Relaxed structures: Ibam Ba2ZnBi2(010) on I-42d CuInS2(101)

2 cells of Ba2ZnBi2(010) on 3 of CuInS2(101), with [001] along [11-1]; the film is strained by +3.2% and −4.5% in the plane and +0.3% along its normal. The learned potential PET-MAD placed the film on the substrate, for up to three pairs of terminations. DFT then relaxed up to 6 Å on each side of the interface, with the rest of the substrate held and the rest of the film rigid, and the same atoms of each slab alone.

The interface (32 Ba, 32 Bi, 30 Cu, 30 In, 60 S and 16 Zn atoms), relaxed in r2SCAN+rVV10:
200
Lattice="-2.7485 6.1944 0 -13.7427 -6.1944 0 0 0 64.8" pbc="T T F"
S -12.278 -4.136 6.65
S -9.529 2.058 6.65
S -4.032 2.058 6.65
Cu -13.749 -5.532 7.287
Cu -11 0.662 7.287
Cu -5.503 0.662 7.287
Cu -13.433 -2.775 7.938
Cu -7.936 -2.775 7.938
Cu -5.187 3.42 7.938
S -12.501 -0.626 8.117
S -7.004 -0.626 8.117
S -1.507 -0.626 8.117
In -11.098 -4.754 8.698
In -8.35 1.441 8.698
In -2.853 1.441 8.698
S -15.016 -2.957 9.482
S -9.519 -2.957 9.482
S -6.77 3.237 9.482
In -10.993 -1.04 10.066
In -5.496 -1.04 10.066
In -2.747 5.154 10.066
S -12.349 -5.336 10.805
S -9.6 0.859 10.805
S -4.103 0.859 10.805
Cu -13.73 -3.565 11.288
Cu -8.233 -3.566 11.288
Cu -5.484 2.629 11.288
S -12.528 -1.709 11.9
S -7.031 -1.709 11.9
S -4.282 4.486 11.9
Cu -13.743 0.145 12.515
Cu -8.246 0.145 12.515
Cu -2.749 0.145 12.515
S -9.62 -4.267 12.988
S -6.871 1.927 12.988
S -1.374 1.927 12.988
In -10.994 -2.343 13.747
In -5.497 -2.343 13.747
In -2.749 3.852 13.747
S -14.957 -0.489 14.363
S -9.46 -0.489 14.363
S -3.963 -0.489 14.363
In -13.743 -4.83 14.979
In -10.994 1.364 14.979
In -5.497 1.364 14.979
S -12.368 -2.906 15.737
S -6.871 -2.906 15.737
S -4.123 3.289 15.737
Cu -13.743 -1.123 16.21
Cu -8.246 -1.123 16.21
Cu -2.748 -1.123 16.21
S -12.528 0.73 16.826
S -7.031 0.73 16.826
S -1.534 0.73 16.826
Cu -10.994 -3.611 17.442
Cu -8.246 2.584 17.442
Cu -2.749 2.584 17.442
S -15.117 -1.828 17.915
S -9.62 -1.828 17.915
S -4.123 -1.828 17.915
In -13.743 -6.098 18.673
In -10.994 0.097 18.673
In -5.497 0.096 18.673
S -12.209 -4.244 19.289
S -9.46 1.95 19.289
S -3.963 1.95 19.289
In -13.743 -2.391 19.905
In -8.246 -2.391 19.905
In -5.497 3.803 19.905
S -12.368 -0.467 20.664
S -6.871 -0.467 20.664
S -1.374 -0.467 20.664
Cu -10.994 -4.878 21.137
Cu -8.246 1.316 21.137
Cu -2.749 1.316 21.137
S -9.78 -3.025 21.752
S -7.031 3.17 21.752
S -1.534 3.17 21.752
Cu -10.994 -1.171 22.368
Cu -5.497 -1.171 22.368
Cu -2.749 5.023 22.368
S -15.117 0.611 22.841
S -9.62 0.611 22.841
S -4.123 0.611 22.841
In -13.743 -3.659 23.6
In -8.246 -3.659 23.6
In -5.497 2.536 23.6
S -12.209 -1.805 24.215
S -6.712 -1.805 24.215
S -3.963 4.389 24.215
In -13.743 0.048 24.831
In -8.246 0.048 24.831
In -2.749 0.048 24.831
S -9.635 -4.214 25.598
S -6.877 1.958 25.589
S -1.342 1.96 25.594
Cu -2.655 3.788 26
Cu -11.079 -2.496 26.112
Cu -5.539 -2.486 26.114
S -9.85 -0.593 26.608
S -4.296 -0.611 26.627
S -15.292 -0.533 26.712
Cu -11.024 1.275 27.309
Cu -5.453 1.265 27.287
Cu -13.799 -4.878 27.395
S -4.067 3.038 27.628
S -12.413 -3.103 27.877
S -9.561 2.928 27.874
In -8.23 -1.283 28.312
In -5.447 4.921 28.405
In -13.725 -1.077 28.533
S -6.639 0.472 29.084
S -1.286 0.605 29.193
S -12.29 0.837 29.185
In -8.2 2.182 29.949
In -3.207 2.317 29.906
In -11.122 -3.559 30.002
S -9.643 -1.548 30.319
S -6.88 4.254 30.282
S -14.254 -2.019 30.82
Ba -6.931 -1.211 31.806
Ba -11.836 -0.115 32.164
Ba -0.839 1.348 32.23
Ba -5.234 3.205 32.651
Bi -8.671 1.722 32.929
Bi -11.162 -3.472 32.981
Bi -15.592 -1.58 33.038
Bi -4.089 0.051 33.274
Zn -13.323 -2.509 34.539
Zn -14.591 0.558 34.512
Zn -5.094 -2.21 34.598
Zn -6.343 0.723 34.692
Bi -7.273 -1.461 36.141
Bi -12.485 -0.325 36.116
Bi -13.959 -4.728 36.151
Bi -5.775 2.936 36.314
Ba -10.515 -3.123 36.504
Ba -9.174 1.373 36.503
Ba -3.619 0.123 36.642
Ba -2.225 4.311 36.629
Ba -13.962 -4.607 39.842
Ba -7.091 -1.509 39.842
Ba -12.56 -0.266 39.845
Ba -5.689 2.831 39.845
Bi -9.097 1.309 40.147
Bi -2.225 4.406 40.147
Bi -10.551 -3.083 40.15
Bi -3.68 0.014 40.15
Zn -9.819 -0.891 41.786
Zn -11.197 2.203 41.796
Zn -2.948 2.207 41.786
Zn -4.325 5.3 41.796
Bi -7.715 -1.79 43.428
Bi -11.924 0.011 43.43
Bi -0.843 1.307 43.428
Bi -5.053 3.108 43.43
Ba -11.186 -3.365 43.732
Ba -15.33 -1.511 43.735
Ba -4.315 -0.268 43.732
Ba -8.459 1.586 43.735
Ba -7.75 -1.815 47.06
Ba -11.901 0.039 47.057
Ba -0.879 1.282 47.06
Ba -5.03 3.136 47.057
Bi -11.158 -3.337 47.362
Bi -15.361 -1.534 47.365
Bi -4.287 -0.239 47.362
Bi -8.49 1.563 47.365
Zn -13.258 -2.443 49.011
Zn -14.629 0.658 49.001
Zn -6.387 0.654 49.011
Zn -7.758 3.755 49.001
Bi -13.986 -4.635 50.645
Bi -7.114 -1.537 50.645
Bi -12.525 -0.242 50.643
Bi -5.653 2.856 50.643
Ba -10.52 -3.06 50.95
Ba -3.649 0.037 50.95
Ba -9.124 1.281 50.947
Ba -2.253 4.378 50.947
Ba -13.962 -4.607 54.272
Ba -7.091 -1.509 54.272
Ba -12.56 -0.266 54.275
Ba -5.689 2.831 54.275
Bi -10.561 -3.075 54.6
Bi -3.69 0.022 54.6
Bi -9.085 1.304 54.599
Bi -2.214 4.401 54.599
Zn -9.819 -0.885 56.222
Zn -11.196 2.213 56.216
Zn -2.948 2.212 56.222
Zn -4.325 5.31 56.216
Bi -7.718 -1.799 57.886
Bi -11.925 0.031 57.883
Bi -0.846 1.298 57.886
Bi -5.053 3.128 57.883
Ba -11.122 -3.324 58.123
Ba -15.398 -1.545 58.125
Ba -4.25 -0.227 58.123
Ba -8.527 1.552 58.125

The strained slab of Ibam Ba2ZnBi2(010) alone (32 Ba, 32 Bi and 16 Zn atoms), relaxed in r2SCAN+rVV10:
80
Lattice="-2.7485 6.1944 0 -13.7427 -6.1944 0 0 0 40.32" pbc="T T F"
Ba -7.715 -1.782 7.469
Ba -11.983 0 7.47
Ba -0.843 1.316 7.468
Ba -5.112 3.096 7.47
Bi -11.164 -3.348 7.703
Bi -15.406 -1.532 7.702
Bi -4.292 -0.251 7.703
Bi -8.534 1.565 7.702
Zn -13.286 -2.439 9.352
Zn -14.66 0.657 9.355
Zn -6.414 0.657 9.352
Zn -7.789 3.754 9.356
Bi -14.019 -4.622 10.99
Bi -7.148 -1.526 10.991
Bi -12.553 -0.258 10.992
Bi -5.682 2.839 10.992
Ba -10.538 -3.067 11.282
Ba -3.666 0.03 11.281
Ba -9.163 1.282 11.28
Ba -2.292 4.38 11.28
Ba -13.983 -4.617 14.61
Ba -7.112 -1.52 14.61
Ba -12.58 -0.277 14.612
Ba -5.709 2.82 14.612
Bi -10.572 -3.094 14.918
Bi -3.701 0.003 14.918
Bi -9.117 1.298 14.915
Bi -2.246 4.395 14.915
Zn -9.84 -0.901 16.553
Zn -11.217 2.192 16.564
Zn -2.968 2.196 16.553
Zn -4.346 5.289 16.564
Bi -7.735 -1.801 18.196
Bi -11.945 0 18.198
Bi -0.864 1.296 18.196
Bi -5.073 3.098 18.198
Ba -11.206 -3.376 18.499
Ba -15.35 -1.522 18.502
Ba -4.335 -0.279 18.499
Ba -8.479 1.575 18.502
Ba -7.77 -1.826 21.827
Ba -11.922 0.028 21.825
Ba -0.899 1.272 21.827
Ba -5.05 3.126 21.825
Bi -11.179 -3.347 22.129
Bi -15.382 -1.545 22.133
Bi -4.307 -0.25 22.129
Bi -8.511 1.552 22.133
Zn -13.278 -2.454 23.779
Zn -14.65 0.647 23.768
Zn -6.407 0.643 23.779
Zn -7.778 3.744 23.768
Bi -14.006 -4.645 25.412
Bi -7.135 -1.548 25.412
Bi -12.545 -0.253 25.41
Bi -5.674 2.845 25.41
Ba -10.54 -3.071 25.717
Ba -3.669 0.026 25.717
Ba -9.145 1.27 25.714
Ba -2.274 4.367 25.714
Ba -13.983 -4.617 29.039
Ba -7.112 -1.52 29.039
Ba -12.58 -0.277 29.042
Ba -5.709 2.82 29.042
Bi -10.582 -3.086 29.367
Bi -3.71 0.011 29.367
Bi -9.106 1.293 29.366
Bi -2.234 4.39 29.366
Zn -9.84 -0.896 30.989
Zn -11.217 2.202 30.984
Zn -2.969 2.201 30.989
Zn -4.345 5.299 30.984
Bi -7.738 -1.81 32.653
Bi -11.945 0.02 32.651
Bi -0.867 1.287 32.653
Bi -5.074 3.117 32.651
Ba -11.142 -3.335 32.89
Ba -15.418 -1.556 32.892
Ba -4.271 -0.238 32.89
Ba -8.547 1.541 32.892

The interface (32 Ba, 32 Bi, 30 Cu, 30 In, 60 S and 16 Zn atoms), relaxed in r2SCAN+rVV10:
200
Lattice="-2.7485 6.1944 0 -13.7427 -6.1944 0 0 0 64.8" pbc="T T F"
S -12.39 -0.529 6.625
S -6.893 -0.529 6.625
S -1.396 -0.528 6.625
S -14.881 -2.906 7.826
S -9.383 -2.906 7.826
S -6.635 3.288 7.826
In -13.353 1.217 7.91
In -7.856 1.217 7.91
In -2.358 1.217 7.91
In -10.977 -1.175 8.491
In -5.48 -1.175 8.491
In -2.731 5.019 8.491
S -12.477 -5.368 9.408
S -9.729 0.827 9.408
S -4.232 0.827 9.408
Cu -13.845 -3.522 9.766
Cu -8.348 -3.522 9.766
Cu -5.6 2.672 9.766
S -12.506 -1.733 10.41
S -7.009 -1.733 10.41
S -4.26 4.461 10.41
Cu -13.725 0.115 11.012
Cu -8.227 0.115 11.012
Cu -2.73 0.115 11.012
S -9.634 -4.272 11.522
S -6.885 1.922 11.522
S -1.388 1.922 11.522
In -10.994 -2.343 12.27
In -5.497 -2.343 12.27
In -2.749 3.852 12.27
S -14.957 -0.489 12.885
S -9.46 -0.489 12.885
S -3.963 -0.489 12.885
In -13.743 -4.83 13.501
In -10.994 1.364 13.501
In -5.497 1.364 13.501
S -12.368 -2.906 14.26
S -6.871 -2.906 14.26
S -4.123 3.289 14.26
Cu -13.743 -1.123 14.733
Cu -8.246 -1.123 14.733
Cu -2.748 -1.123 14.733
S -12.528 0.73 15.349
S -7.031 0.73 15.349
S -1.534 0.73 15.349
Cu -10.994 -3.611 15.964
Cu -8.246 2.584 15.964
Cu -2.749 2.584 15.964
S -15.117 -1.828 16.437
S -9.62 -1.828 16.437
S -4.123 -1.828 16.437
In -13.743 -6.098 17.196
In -10.994 0.097 17.196
In -5.497 0.096 17.196
S -12.209 -4.244 17.812
S -9.46 1.95 17.812
S -3.963 1.95 17.812
In -13.743 -2.391 18.427
In -8.246 -2.391 18.427
In -5.497 3.803 18.427
S -12.368 -0.467 19.186
S -6.871 -0.467 19.186
S -1.374 -0.467 19.186
Cu -10.994 -4.878 19.659
Cu -8.246 1.316 19.659
Cu -2.749 1.316 19.659
S -9.78 -3.025 20.275
S -7.031 3.17 20.275
S -1.534 3.17 20.275
Cu -10.994 -1.171 20.891
Cu -5.497 -1.171 20.891
Cu -2.749 5.023 20.891
S -15.117 0.611 21.363
S -9.62 0.611 21.363
S -4.123 0.611 21.363
In -13.743 -3.659 22.122
In -8.246 -3.659 22.122
In -5.497 2.536 22.122
S -12.209 -1.805 22.738
S -6.712 -1.805 22.738
S -3.963 4.389 22.738
In -13.743 0.048 23.354
In -8.246 0.048 23.354
In -2.749 0.048 23.354
S -9.62 -4.222 24.113
S -6.871 1.973 24.113
S -1.374 1.973 24.113
Cu -10.994 -2.439 24.585
Cu -5.497 -2.439 24.585
Cu -2.749 3.755 24.585
S -15.277 -0.586 25.201
S -9.78 -0.586 25.201
S -4.282 -0.586 25.201
Cu -13.714 -4.908 25.8
Cu -10.989 1.267 25.803
Cu -5.461 1.292 25.789
S -12.383 -3.101 26.28
S -9.611 3.046 26.261
S -4.111 3.068 26.308
In -8.247 -1.254 27.038
In -13.808 -1.244 27.093
In -2.754 -1.221 27.07
S -6.717 0.628 27.603
S -1.226 0.65 27.622
S -12.318 0.667 27.573
In -11.033 -3.646 28.311
In -8.27 2.462 28.271
In -2.74 2.494 28.317
Cu -10.719 0.188 28.996
S -4.101 -1.845 29.145
S -9.596 -1.717 29.093
Cu -5.142 0.162 29.071
Cu -13.48 -5.983 29.211
S -15.156 -1.738 29.181
S -9.805 1.909 30.035
S -12.509 -4.218 30.127
S -4.079 1.747 30.229
Cu -5.975 2.883 30.608
Cu -8.16 -2.433 30.655
Cu -13.575 -2.324 30.72
Ba -4.406 -0.576 32.503
Ba -2.844 3.715 32.479
Ba -11.091 -3.751 32.738
Ba -9.708 0.637 32.726
Bi -13.136 -0.967 32.936
Bi -0.965 0.84 32.947
Bi -6.272 2.316 33.149
Bi -7.833 -2.148 33.199
Zn -15.364 -0.044 34.532
Zn -13.918 -3.189 34.557
Zn -7.056 0.069 34.723
Zn -8.4 3.153 34.688
Bi -11.804 -4.082 36.242
Bi -2.256 3.976 36.211
Bi -4.954 -0.847 36.263
Bi -9.183 0.96 36.301
Ba -12.606 -0.709 36.532
Ba -1.546 0.599 36.526
Ba -8.459 -2.454 36.634
Ba -5.633 2.546 36.601
Ba -11.849 -4.032 39.878
Ba -4.977 -0.935 39.878
Ba -9.128 0.919 39.875
Ba -2.257 4.016 39.875
Bi -8.386 -2.457 40.18
Bi -12.589 -0.655 40.183
Bi -1.514 0.64 40.18
Bi -5.717 2.443 40.183
Zn -10.485 -1.563 41.829
Zn -11.857 1.538 41.819
Zn -3.614 1.534 41.829
Zn -4.985 4.635 41.819
Bi -11.213 -3.755 43.463
Bi -4.342 -0.658 43.463
Bi -9.752 0.638 43.461
Bi -2.881 3.735 43.461
Ba -7.747 -2.18 43.767
Ba -13.223 -0.937 43.764
Ba -0.876 0.917 43.767
Ba -6.352 2.16 43.764
Ba -11.19 -3.727 47.09
Ba -4.318 -0.63 47.09
Ba -9.787 0.613 47.092
Ba -2.916 3.711 47.092
Bi -7.779 -2.203 47.398
Bi -13.196 -0.908 47.395
Bi -0.907 0.894 47.398
Bi -6.324 2.189 47.395
Zn -13.918 -3.108 49.033
Zn -15.295 -0.015 49.044
Zn -7.047 -0.011 49.033
Zn -8.424 3.082 49.044
Bi -11.813 -4.008 50.676
Bi -4.942 -0.91 50.676
Bi -9.152 0.891 50.678
Bi -2.28 3.988 50.678
Ba -8.413 -2.485 50.979
Ba -12.557 -0.632 50.982
Ba -1.542 0.612 50.979
Ba -5.686 2.466 50.982
Ba -11.849 -4.032 54.307
Ba -4.977 -0.935 54.307
Ba -9.128 0.919 54.305
Ba -2.257 4.016 54.305
Bi -8.374 -2.462 54.631
Bi -12.599 -0.647 54.633
Bi -1.503 0.635 54.631
Bi -5.727 2.45 54.633
Zn -10.485 -1.553 56.249
Zn -3.614 1.544 56.249
Zn -11.857 1.543 56.255
Zn -4.986 4.64 56.255
Bi -11.213 -3.735 57.916
Bi -4.342 -0.638 57.916
Bi -9.755 0.629 57.919
Bi -2.883 3.727 57.919
Ba -7.816 -2.214 58.157
Ba -13.159 -0.896 58.155
Ba -0.944 0.883 58.157
Ba -6.288 2.201 58.155
